Relaxed structures: amorphous SiO2/HfO2 with an oxide layer of 75% Ta and 25% Nd

Each slab has the added oxide between SiO2 below and HfO2 above. Learned potentials melted, quenched and relaxed it. DFT then relaxed only its middle, for up to 12 steps.

A slab (Hf24Nd2O114Si24Ta6), relaxed in r2SCAN:
170
Lattice="10.5 0 0 0 10.5 0 0 0 30" pbc="T T F"
O 7.592 0.254 5.462
O 5.003 0.852 5.452
O 8.409 8.034 5.467
O 2.281 0.068 5.738
O 10.147 10.115 5.688
O 7.334 5.437 5.839
O 4.732 4.597 5.902
O 6.743 2.852 6.007
Si 8.635 9.6 5.989
Si 6.46 1.243 6.122
O 3.147 2.494 6.205
O 2.041 4.934 6.175
Si 3.574 0.929 6.25
O 9.927 5.965 6.272
Si 8.407 6.592 6.298
Si 6.264 4.363 6.457
Si 3.355 4.049 6.59
Si 0.918 10.482 6.636
Si 0.693 5.272 7.043
O 0.814 1.424 7.359
O 8.428 9.501 7.599
O 3.861 0.274 7.726
O 6.341 0.931 7.715
O 0.218 3.897 7.708
O 7.872 6.981 7.79
O 0.94 9.397 7.84
O 5.873 8.886 7.905
O 6.105 4.55 8.089
O 3.555 4.084 8.216
O 1.153 6.205 8.271
Si 7.405 8.448 8.294
Si 0.314 2.493 8.449
Si 5.293 10.36 8.367
O 9.287 2.164 8.842
Si 4.897 4.13 9.129
Si 0.642 9.383 9.447
Si 1.632 6.566 9.74
O 1.112 2.837 9.839
O 5.429 0.124 9.941
O 4.881 2.667 9.854
O 3.209 6.856 9.868
O 7.53 8.467 9.884
O 9.651 9.809 10.022
O 0.904 7.947 10.091
Si 8.791 2.486 10.359
O 5.023 5.129 10.358
O 1.323 0.029 10.471
O 7.24 2.179 10.586
Si 5.732 1.563 10.657
O 9.419 3.938 10.752
O 1.174 5.405 10.756
Si 0.564 3.905 10.999
Si 4.341 6.46 10.97
O 5.444 7.606 11.046
Si 10.345 0.162 11.234
Si 6.925 8.139 11.329
O 9.571 1.544 11.448
O 7.933 7.072 12.034
O 5.356 1.213 12.199
O 6.743 9.447 12.274
O 3.768 6.167 12.413
O 1.053 3.57 12.475
O 10.308 10.043 12.728
Si 5.61 10.32 13.062
O 4.245 9.477 13.4
O 8.781 4.883 13.501
Si 8.303 6.415 13.466
Nd 2.533 4.847 13.595
O 9.44 7.335 14.218
Si 0.171 10.466 14.226
O 0.949 1.374 14.307
O 6.906 6.498 14.316
O 6.301 0.288 14.457
O 1.794 6.861 14.466
Hf 3.198 8.578 14.85
O 1.102 9.297 14.811
Nd 8.704 3.212 14.887
O 4.665 4.539 15.027
O 2.766 2.993 15.104
O 9.381 0.3 15.222
O 4.485 7.203 15.469
Ta 0.316 7.422 15.535
Si 1.46 2.197 15.605
Ta 5.809 5.952 15.719
O 0.236 3.205 16.069
O 7.481 4.465 16.193
O 3.979 9.784 16.155
Hf 5.687 0.119 16.326
O 5.144 2.036 16.361
O 10.366 5.798 16.392
Ta 4.067 3.491 16.636
O 1.842 7.924 16.799
O 9.73 8.527 16.803
O 1.912 1.383 16.9
O 7.222 9.275 16.921
Ta 8.956 10.198 17.021
O 2.363 4.551 17.106
O 6.749 6.758 17.215
O 7.719 1.363 17.291
O 5.275 4.73 17.418
Ta 0.641 4.617 17.701
Hf 7.392 4.872 18.174
O 10.371 0.241 18.273
O 5.554 0.209 18.477
O 3.687 2.671 18.539
O 9.252 3.811 18.465
O 8.766 6.51 18.741
O 3.74 6.806 18.676
Hf 2.191 7.966 18.7
Hf 7.292 7.96 18.747
Hf 1.965 1.329 18.89
O 2.869 9.968 18.883
O 0.926 6.068 18.984
O 8.152 9.974 19.043
Ta 7.036 1.265 19.138
O 1.095 3.244 19.104
O 6.523 3.147 19.183
O 6.458 6.027 19.62
O 0.556 8.467 19.934
O 5.772 8.504 19.945
Hf 4.449 10.049 20.188
Hf 9.883 10.065 20.209
Hf 4.639 2.966 20.254
Hf 9.961 3.014 20.266
Hf 4.718 6.643 20.321
Hf 9.936 6.693 20.314
O 0.543 1.198 20.479
O 8.507 1.498 20.518
O 5.76 1.204 20.647
O 3.27 1.39 20.649
O 3.911 4.777 20.728
O 8.624 8.246 20.702
O 3.366 8.304 20.75
O 9.317 4.825 20.857
O 1.619 3.076 22.317
O 6.868 3.079 22.328
O 1.616 6.58 22.322
O 6.863 6.582 22.334
O 1.615 10.071 22.317
O 6.862 10.075 22.33
O 4.148 3.075 22.518
O 9.395 3.077 22.523
O 4.146 6.575 22.515
O 9.392 6.577 22.522
O 4.144 10.073 22.524
O 9.391 10.072 22.526
Hf 3.034 1.324 22.801
Hf 8.283 1.325 22.812
Hf 3.032 4.825 22.8
Hf 8.28 4.826 22.815
Hf 3.029 8.323 22.803
Hf 8.276 8.325 22.817
Hf 0.372 3.073 23.906
Hf 5.617 3.074 23.912
Hf 0.367 6.574 23.908
Hf 5.612 6.574 23.915
Hf 0.371 10.071 23.907
Hf 5.616 10.073 23.915
O 1.665 1.321 24.271
O 4.47 1.326 24.334
O 6.912 1.327 24.283
O 9.725 1.325 24.335
O 1.666 4.82 24.274
O 4.469 4.827 24.332
O 6.912 4.822 24.29
O 9.725 4.827 24.337
O 1.665 8.327 24.281
O 4.469 8.321 24.334
O 6.912 8.329 24.295
O 9.723 8.322 24.339

A slab (Hf24Nd2O114Si24Ta6), relaxed in r2SCAN:
170
Lattice="10.5 0 0 0 10.5 0 0 0 30" pbc="T T F"
O 1.678 7.81 5.336
O 2.26 10.498 5.569
O 1.025 2.388 5.779
O 1.518 5.007 5.834
O 9.948 6.637 5.801
O 4.038 8.484 5.988
O 7.526 5.428 6.107
Si 1.042 6.544 6.118
Si 2.509 8.99 6.094
Si 2.102 1.363 6.444
O 3.497 2.172 6.434
O 5.747 3.474 6.509
O 9.637 4.157 6.527
O 5.216 6.1 6.469
O 5.687 0.768 6.594
Si 0.705 3.779 6.554
Si 9.001 5.64 6.656
Si 4.978 2.168 7.049
Si 6.244 4.941 6.955
Si 4.938 7.596 6.997
O 6.199 8.6 7.269
O 2.074 9.091 7.647
O 1.365 6.654 7.717
Si 6.011 10.142 7.735
O 1.629 1.094 7.993
O 8.922 6.267 8.148
O 0.963 3.523 8.156
O 7.383 0.137 8.403
O 4.189 7.248 8.365
O 9.574 1.588 8.452
O 6.573 4.87 8.562
Si 1.471 7.997 8.642
O 4.911 2.234 8.692
Si 0.591 2.062 8.796
O 4.709 10.22 8.761
O 10.448 8.305 9.069
O 7.379 2.569 9.231
Si 8.236 1.189 9.271
Si 9.621 6.93 9.436
O 2.737 5.125 9.584
Si 3.51 6.573 9.657
Si 4.652 1.026 9.779
Si 6.914 3.943 9.827
O 2.348 7.667 9.949
O 0.179 5.881 10.058
O 0.681 0.977 10.19
O 0.656 3.32 10.371
Si 1.326 4.798 10.367
O 3.262 1.024 10.578
O 8.488 7.12 10.589
O 8.55 0.918 10.817
O 8.18 4.484 10.756
O 4.592 6.49 10.828
O 5.653 4.029 10.864
O 5.769 1.116 10.981
Si 1.844 0.598 11.212
Si 8.136 5.904 11.611
O 1.813 9.531 11.645
Si 5.276 5.352 11.745
Nd 9.823 2.331 11.941
O 1.707 4.999 11.947
O 6.655 6.03 12.241
Si 6.085 1.189 12.581
O 1.467 1.422 12.57
O 9.172 5.774 12.82
O 4.312 4.968 12.971
O 2.587 7.323 13.039
Si 1.643 8.62 12.952
O 6.599 10.21 13.063
O 7.405 2.127 13.159
O 0.11 8.204 13.309
O 4.817 1.636 13.433
Ta 2.544 5.46 13.563
O 7.834 7.87 14.163
O 2.141 9.585 14.193
O 1.923 3.757 14.311
Nd 2.826 1.667 14.375
Ta 9.611 6.922 14.354
O 9.615 2.674 14.505
O 0.812 5.923 14.544
Si 8.079 2.159 14.676
Ta 6.895 9.371 14.724
O 8.009 0.579 15.268
O 5.145 9.266 15.3
O 9.126 5.28 15.49
O 3.443 5.73 15.455
O 7.307 3.139 15.73
Hf 0.446 4.113 15.747
Si 1.696 9.521 15.755
O 0.296 10.26 15.931
O 9.737 7.835 16.057
O 2.851 0.113 16.289
O 1.562 2.552 16.529
O 1.875 8.11 16.54
O 7.417 9.01 16.637
Ta 7.968 4.52 16.889
O 6.981 6.235 16.864
O 1.086 5.645 17.146
Ta 3.032 6.335 17.112
Hf 9.06 10.244 17.06
Hf 4.523 9.598 17.249
O 9.642 3.77 17.508
O 4.344 7.582 17.542
O 5.343 0.776 17.723
Hf 0.13 7.313 17.811
Hf 1.89 1.24 17.983
Ta 7.469 7.538 18.13
O 0.128 0.455 18.343
O 8.114 0.783 18.45
O 3.33 5.023 18.415
O 9.038 6.144 18.414
O 9.104 8.681 18.493
O 7.248 4.07 18.558
O 2.982 10.053 18.64
O 6.164 9.017 18.812
O 1.4 7.756 19.241
O 2.399 2.447 19.425
Hf 6.263 0.701 19.486
Hf 9.556 4.341 19.712
O 6.656 6.729 19.652
Hf 9.605 0.562 20.131
O 5.739 2.462 20.081
O 9.663 2.468 20.077
Hf 2.683 4.207 20.157
Hf 6.225 4.299 20.31
Hf 2.486 9.041 20.276
O 0.845 4.93 20.486
O 3.883 7.611 20.527
Hf 5.636 8.234 20.644
O 4.738 10.167 20.71
O 0.929 10.335 20.811
O 7.79 10.491 20.827
O 8.056 4.914 20.879
O 4.431 4.974 20.851
O 2.673 3.821 22.469
O 6.176 3.821 22.47
O 9.676 3.823 22.472
O 2.675 9.072 22.457
O 6.173 9.074 22.458
O 9.676 9.077 22.456
O 2.674 1.098 22.652
O 6.175 1.098 22.656
O 9.675 1.102 22.654
O 2.675 6.345 22.663
O 6.176 6.346 22.662
O 9.675 6.348 22.652
Hf 0.924 10.483 22.939
Hf 4.423 10.482 22.938
Hf 7.925 10.485 22.939
Hf 0.924 5.231 22.953
Hf 4.425 5.231 22.954
Hf 7.926 5.231 22.954
Hf 2.675 2.564 24.048
Hf 6.175 2.564 24.05
Hf 2.675 7.82 24.045
Hf 6.176 7.82 24.044
Hf 9.676 7.819 24.039
Hf 9.675 2.564 24.052
O 0.926 3.857 24.424
O 4.423 3.857 24.423
O 7.924 3.857 24.426
O 0.924 9.11 24.41
O 4.423 9.111 24.411
O 7.921 9.11 24.407
O 0.925 1.414 24.47
O 4.423 1.415 24.468
O 7.925 1.415 24.472
O 0.92 6.67 24.474
O 4.425 6.67 24.477
O 7.929 6.671 24.474

A slab (Hf24Nd2O114Si24Ta6), relaxed in r2SCAN:
170
Lattice="10.5 0 0 0 10.5 0 0 0 30" pbc="T T F"
O 0.426 2.668 5.306
O 3.056 2.138 5.428
O 5.72 2.302 5.371
O 8.345 2.953 5.459
O 6.562 4.777 5.937
Si 6.883 3.196 6.066
Si 4.426 1.811 6.219
Si 9.728 3.36 6.167
Si 1.737 2.535 6.262
O 10.031 4.957 6.292
O 4.343 6.039 6.261
O 3.531 8.483 6.34
O 1.696 6.511 6.44
O 4.562 0.267 6.596
Si 3.181 6.99 6.841
O 1.871 3.975 7.03
Si 5.746 5.693 6.986
Si 0.891 5.282 7.132
O 1.403 1.349 7.338
O 6.633 6.939 7.474
Si 4.098 9.515 7.462
O 4.299 2.592 7.642
O 6.863 2.815 7.661
O 9.836 2.84 7.721
O 9.449 0.381 8.196
Si 0.095 1.511 8.294
O 5.412 4.876 8.347
O 5.341 8.984 8.351
Si 5.512 3.273 8.461
O 3.284 7.019 8.476
O 7.892 8.933 8.523
O 2.936 9.624 8.614
O 0.522 5.616 8.67
Si 6.588 8.017 8.678
Si 8.43 10.237 9.255
Si 2.647 8.231 9.457
O 7.17 0.606 9.736
O 0.752 1.584 9.8
O 1.034 8.443 9.761
O 5.633 2.735 9.953
O 6.261 7.334 10.061
Si 0.65 5.066 10.219
O 2.087 4.301 10.477
O 9.325 9.832 10.524
O 9.87 4.211 10.649
Si 6.659 1.766 10.75
O 4.495 5.219 10.78
O 3.283 0.956 10.881
O 7.096 5.124 10.896
O 3.277 7.926 10.924
Si 0.215 9.186 10.948
Si 5.841 6.098 11.015
Si 1.67 1.222 11.078
O 0.701 6.305 11.273
O 7.939 2.48 11.357
Si 3.261 4.579 11.575
O 1.182 10.275 11.669
O 5.758 1.198 11.961
Ta 8.414 4.255 11.992
Si 4.312 0.536 12.101
O 5.398 6.965 12.335
Si 4.152 7.993 12.307
O 10.309 8.396 12.302
O 4.66 9.497 12.32
O 1.466 2.209 12.354
O 3.751 3.299 12.48
O 8.973 6.042 12.599
Si 10.361 6.785 12.571
O 2.676 5.507 12.761
O 7.017 4.277 13.328
Si 2.725 2.393 13.386
O 3.504 0.938 13.473
O 9.562 3.478 13.464
O 3.319 7.708 13.72
O 0.503 6.899 14.049
O 10.092 0.713 14.218
Si 3.248 6.071 14.172
Nd 0.92 9.429 14.417
O 4.677 5.446 14.523
Ta 9.328 2.257 14.809
O 2.391 2.751 14.895
Hf 6.058 4.154 14.959
O 7.446 2.446 15.259
O 2.336 5.699 15.424
O 9.395 8.855 15.463
O 4.97 2.619 15.791
Hf 0.57 6.372 15.997
O 6.638 9.827 16.033
O 10.273 2.947 16.252
O 9.139 5.969 16.343
O 1.942 0.26 16.398
O 1.258 8.13 16.539
Hf 3.208 1.907 16.581
Hf 6.392 1.317 16.745
O 6.505 5.125 16.691
O 8.625 0.841 16.807
Ta 8.327 9.361 16.822
O 4.534 0.532 17.238
O 4.268 6.561 17.615
O 7.361 7.784 17.611
Ta 7.995 5.938 17.824
O 1.159 5.575 17.874
Hf 9.464 2.332 18.009
Nd 5.153 8.864 17.999
Hf 1.272 9.674 17.958
O 6.547 2.785 18.175
O 3.54 3.131 18.199
O 9.819 8.958 18.238
O 8.911 4.261 18.345
Hf 5.056 4.738 18.25
O 6.99 10.372 18.414
O 0.325 0.88 18.464
Ta 2.529 6.635 18.669
O 2.873 8.575 18.654
O 6.665 5.304 19.221
O 9.144 6.594 19.346
O 0.297 3.032 19.371
O 3.508 5.358 19.575
O 8.544 1.667 19.912
Hf 10.4 4.926 19.876
O 1.142 6.88 20.051
Hf 7.085 3.274 20.164
Hf 10.07 8.226 20.204
Ta 6.959 0.057 20.28
Hf 3.208 3.232 20.309
O 0.94 9.708 20.264
O 5.557 9.35 20.418
Hf 0.328 1.254 20.498
O 2.217 1.537 20.522
O 5.94 1.542 20.468
O 5.148 3.89 20.623
O 8.665 9.578 20.806
O 1.65 4.339 20.87
O 8.763 4.294 20.872
O 3.462 2.883 22.418
O 6.97 2.88 22.422
O 10.46 2.882 22.421
O 3.461 8.135 22.411
O 6.965 8.13 22.413
O 10.46 8.134 22.41
O 3.464 0.161 22.607
O 6.963 0.158 22.602
O 10.46 0.161 22.605
O 3.46 5.407 22.614
O 6.963 5.407 22.614
O 10.458 5.408 22.613
Hf 1.708 4.293 22.904
Hf 5.211 4.295 22.905
Hf 8.71 4.29 22.908
Hf 1.71 9.546 22.891
Hf 5.212 9.544 22.895
Hf 8.711 9.54 22.891
Hf 3.463 1.629 24
Hf 6.964 1.623 24
Hf 10.46 1.625 24.001
Hf 3.458 6.883 23.997
Hf 6.961 6.88 24
Hf 10.459 6.882 23.997
O 1.711 0.479 24.42
O 5.215 0.479 24.423
O 8.709 0.474 24.421
O 1.712 2.92 24.375
O 5.21 2.921 24.375
O 8.712 2.917 24.383
O 1.708 5.733 24.428
O 5.21 5.735 24.427
O 8.708 5.731 24.43
O 1.707 8.174 24.363
O 5.207 8.175 24.369
O 8.711 8.172 24.369

A slab (Hf24Nd2O114Si24Ta6), relaxed in r2SCAN:
170
Lattice="10.5 0 0 0 10.5 0 0 0 30" pbc="T T F"
O 8.34 2.939 5.321
O 9.342 5.638 5.561
O 2.795 9.296 5.751
O 4.373 0.968 5.909
O 0.444 3.66 5.919
O 0.24 7.899 5.885
Si 9.357 4.074 6.007
O 2.63 5.498 6.026
O 7.881 7.636 6.282
O 5.598 9.187 6.331
O 5.832 3.13 6.449
Si 9.432 7.019 6.428
O 2.979 3.093 6.526
Si 4.148 9.952 6.457
O 5.072 6.774 6.619
Si 1.552 8.604 6.624
Si 7.42 2.819 6.729
Si 1.805 4.212 6.651
Si 4.413 2.364 6.758
Si 6.339 7.835 6.896
Si 3.541 6.37 7.074
O 8.438 3.956 7.405
O 2.469 7.542 7.489
O 0.802 9.751 7.488
O 7.462 1.465 7.663
O 9.897 6.681 7.968
O 3.784 10.035 8.049
O 1.189 4.68 8.108
O 4.423 2.023 8.346
O 3.766 5.393 8.349
O 6.7 7.83 8.473
Si 0.62 0.262 8.727
O 9.77 1.144 8.713
O 1.883 1.278 8.727
Si 3.447 0.871 8.911
Si 0.252 5.694 8.969
Si 8.202 1.289 9.117
O 5.76 5.451 9.758
O 1.058 6.853 9.828
Si 6.388 6.962 9.821
Si 4.172 5.058 9.87
O 0.733 9.659 9.941
O 7.815 2.599 9.954
O 9.81 4.949 10.068
O 8.058 0.034 10.167
O 3.605 3.611 10.233
O 7.843 6.632 10.403
O 3.857 0.969 10.49
Si 1.251 8.273 10.619
O 5.41 7.841 10.772
O 2.82 8.437 10.998
Si 8.682 5.46 11.112
O 3.599 5.962 11.113
Si 4.095 2.414 11.26
O 5.652 2.897 11.444
Si 7.227 2.754 11.461
Si 4.014 7.496 11.557
Si 8.563 0.255 11.734
O 9.973 1.05 11.92
O 7.965 4.19 11.885
O 0.398 8.183 11.989
O 7.488 1.367 12.29
O 9.168 6.34 12.412
O 8.546 9.25 12.433
O 3.406 2.497 12.666
O 0.619 3.543 12.758
Si 9.53 7.934 12.754
Si 10.489 2.097 13.133
O 4.198 7.49 13.14
Nd 2.717 4.389 13.67
O 1.102 1.201 13.94
O 9.299 2.477 14.136
O 1.008 6.005 14.12
Nd 9.42 4.663 14.299
O 9.497 7.831 14.371
O 1.555 8.969 14.399
O 4.889 5.381 14.647
O 6.742 7.833 14.691
O 4.553 9.461 14.886
O 5.27 2.645 14.979
Ta 4.872 7.579 15.005
O 7.353 4.458 15.096
O 9.643 10.266 15.158
O 6.849 0.01 15.316
Ta 8.15 9.048 15.341
Si 5.814 4.224 15.362
Ta 1.275 7.311 15.411
Ta 1.016 10.488 15.351
Ta 5.092 0.759 15.458
O 2.138 3.735 15.747
O 3.058 7.04 15.745
O 3.026 0.841 15.857
O 0.219 6.486 16.807
O 0.878 8.935 16.802
O 0.616 1.243 16.976
Hf 2.347 2.367 17.022
O 5.476 4.364 16.966
O 5.274 7.754 16.987
O 8.509 8.362 16.965
O 5.345 1.02 17.259
Hf 10.252 8.015 18.158
O 1.217 3.29 18.641
O 3.699 2.962 18.664
O 9.202 10.049 18.706
Hf 4.92 4.625 18.762
O 8.908 6.223 18.758
O 3.6 6.254 18.752
O 2.352 1.037 18.86
O 9.273 2.801 18.937
Hf 4.963 7.874 18.865
Hf 0.123 0.979 18.956
Hf 4.999 1.289 19.161
Hf 10.271 4.711 19.245
O 4.324 9.809 19.181
O 0.81 6.573 19.394
O 0.952 9.398 19.481
O 6.13 3.181 19.557
O 5.994 6.074 19.651
O 6.747 8.393 19.758
O 6.71 0.844 20.069
Hf 7.877 2.659 20.34
Ta 2.315 2.807 20.292
Hf 7.789 6.576 20.31
Hf 8.051 9.829 20.299
Hf 2.586 10.009 20.311
Hf 2.452 6.194 20.398
O 1.125 1.413 20.814
O 1.145 4.436 20.753
O 3.675 4.476 20.765
O 8.791 4.621 20.773
O 3.436 8.03 20.758
O 9.101 1.068 20.867
O 3.791 1.337 20.876
O 9.062 8.105 20.858
O 2.56 2.865 22.488
O 7.812 2.865 22.479
O 2.561 6.364 22.49
O 7.812 6.365 22.479
O 2.56 9.867 22.489
O 7.811 9.866 22.479
O 5.086 2.861 22.684
O 10.339 2.862 22.679
O 5.086 6.36 22.682
O 10.339 6.362 22.677
O 5.086 9.861 22.684
O 10.338 9.861 22.68
Hf 3.973 1.111 22.976
Hf 9.225 1.111 22.964
Hf 3.973 4.61 22.975
Hf 9.225 4.612 22.963
Hf 3.974 8.111 22.974
Hf 9.226 8.111 22.963
Hf 1.308 2.86 24.072
Hf 6.562 2.86 24.066
Hf 1.307 6.36 24.071
Hf 6.562 6.36 24.065
Hf 1.308 9.86 24.072
Hf 6.562 9.86 24.066
O 2.602 1.114 24.448
O 7.855 1.113 24.436
O 2.602 4.611 24.447
O 7.855 4.613 24.434
O 2.603 8.113 24.445
O 7.854 8.112 24.433
O 0.162 1.111 24.492
O 5.415 1.11 24.497
O 0.161 4.612 24.493
O 5.415 4.611 24.497
O 0.161 8.11 24.494
O 5.415 8.11 24.497

A slab (Hf24Nd2O114Si24Ta6), relaxed in r2SCAN:
170
Lattice="10.5 0 0 0 10.5 0 0 0 30" pbc="T T F"
O 6.88 1.986 5.43
O 9.453 3.037 5.419
O 0.9 5.006 5.523
O 8.8 5.603 5.644
O 7.811 8.13 5.665
O 8.746 0.333 5.803
O 3.539 5.602 5.821
O 6.226 5.941 5.923
Si 8.409 1.913 6.006
Si 9.922 4.499 6.04
O 1.839 7.519 6.034
O 4.389 0.881 6.082
O 4.967 3.49 6.129
Si 2.026 5.938 6.287
Si 7.684 6.596 6.266
O 2.057 10.131 6.334
Si 5.539 1.998 6.353
Si 4.941 5.082 6.439
O 10.185 8.838 6.352
Si 8.664 9.329 6.413
Si 1.22 8.806 6.776
Si 3.386 0.126 7.124
O 8.416 2.32 7.577
O 10.035 4.465 7.668
O 3.985 9.291 7.809
O 5.978 1.661 7.898
O 1.813 5.718 7.888
O 7.998 6.759 7.881
O 8.048 9.364 7.933
O 4.933 5.23 8.043
O 3.024 1.074 8.367
O 1.264 8.725 8.398
O 1.68 3.224 8.466
Si 0.859 4.606 8.582
O 5.887 7.891 8.592
Si 7.259 2.281 8.692
Si 7.469 8.053 8.733
Si 4.512 8.521 9.111
O 6.717 3.734 9.229
Si 2.754 2.339 9.297
Si 5.21 4.342 9.325
O 4.122 3.181 9.479
O 3.302 7.624 9.654
Si 1.839 8.347 9.865
O 7.96 1.862 10.111
O 0.377 4.867 10.092
O 7.79 7.803 10.254
O 4.861 9.546 10.345
O 5.221 5.202 10.7
O 1.035 7.247 10.702
O 1.9 9.724 10.693
O 2.309 1.841 10.756
O 10.436 0.947 10.866
O 8.197 10.128 11.145
Si 8.886 1.041 11.205
O 2.612 5.056 11.319
Si 1.118 5.73 11.26
Si 1.454 0.615 11.409
Si 7.77 8.669 11.609
Si 4.104 4.857 11.888
Si 4.952 9.674 11.974
Nd 7.198 3.747 12.271
O 6.343 8.843 12.343
O 4.882 0.72 12.408
O 8.904 7.901 12.401
O 4.664 3.471 12.456
O 8.666 1.809 12.629
O 0.439 5.673 12.674
O 3.812 8.848 12.804
O 1.597 0.566 12.999
O 4.374 6.029 12.957
O 8.642 4.802 13.435
O 0.915 8.517 13.574
Si 9.799 8.303 13.677
O 9.401 9.885 13.943
Ta 4.819 1.932 14.015
Si 9.995 5.478 14.022
O 6.559 2.576 14.057
Ta 4.031 7.445 14.104
Ta 8.932 1.35 14.645
O 9.605 6.985 14.585
Ta 1.111 10.058 14.734
O 5.658 7.336 14.941
O 3.626 2.955 15.024
O 5.2 0.475 15.11
O 0.417 4.689 15.063
O 0.203 1.274 15.173
O 2.788 6.687 15.164
O 8.69 2.983 15.616
O 2.733 9.74 15.572
O 7.934 0.415 15.827
Nd 2.323 4.607 16.149
O 0.19 9.224 16.2
O 7.002 5.392 16.408
Hf 6.22 10.369 16.741
Ta 6.043 7.11 16.881
O 7.494 8.526 16.916
O 6.377 2.336 16.993
Ta 7.673 3.765 16.998
O 4.952 8.744 16.982
O 9.46 6.421 17.191
O 4.532 5.928 17.357
Hf 9.486 8.341 17.55
Hf 3.095 9.717 17.653
O 4.35 0.721 17.775
O 1.58 0.252 18.405
O 8.974 3.86 18.372
O 1.323 4.379 18.373
O 1.03 7.287 18.526
O 6.684 0.4 18.661
Hf 5.421 2.099 18.799
O 6.402 6.905 18.792
O 6.541 3.907 18.851
Hf 10.17 5.679 18.867
O 9.295 10.12 19.087
O 3.941 3.444 19.207
O 3.402 8.557 19.212
Hf 4.992 5.347 19.256
O 9.174 7.592 19.425
Hf 0.441 0.422 19.94
Hf 2.142 3.968 20.135
O 3.341 5.775 20.207
Hf 2.088 7.488 20.151
Hf 7.752 0.269 20.283
O 9.024 1.897 20.356
Hf 8 3.587 20.419
O 8.775 5.382 20.416
Hf 7.595 7.131 20.443
O 1.245 2.201 20.645
O 6.402 2.024 20.652
O 0.918 5.564 20.689
O 1.013 9.156 20.749
O 6.262 5.521 20.831
O 6.911 9.014 20.788
O 4.637 0.315 22.369
O 9.886 0.312 22.366
O 4.636 3.812 22.37
O 9.885 3.808 22.361
O 4.636 7.312 22.369
O 9.884 7.311 22.361
O 1.917 0.311 22.56
O 7.166 0.317 22.564
O 1.916 3.814 22.557
O 7.165 3.815 22.563
O 1.915 7.312 22.561
O 7.165 7.316 22.569
Hf 0.801 2.062 22.842
Hf 0.803 5.561 22.843
Hf 0.803 9.062 22.845
Hf 6.051 2.065 22.852
Hf 6.053 5.565 22.854
Hf 6.054 9.066 22.852
Hf 3.389 0.312 23.952
Hf 8.64 0.314 23.952
Hf 3.387 3.812 23.952
Hf 8.641 3.812 23.95
Hf 3.389 7.311 23.953
Hf 8.643 7.312 23.953
O 4.686 2.062 24.329
O 9.939 2.063 24.322
O 4.687 5.563 24.328
O 9.939 5.56 24.318
O 4.687 9.062 24.325
O 9.939 9.057 24.321
O 2.244 2.065 24.368
O 7.495 2.066 24.377
O 2.244 5.562 24.374
O 7.497 5.563 24.379
O 2.245 9.063 24.375
O 7.497 9.068 24.379
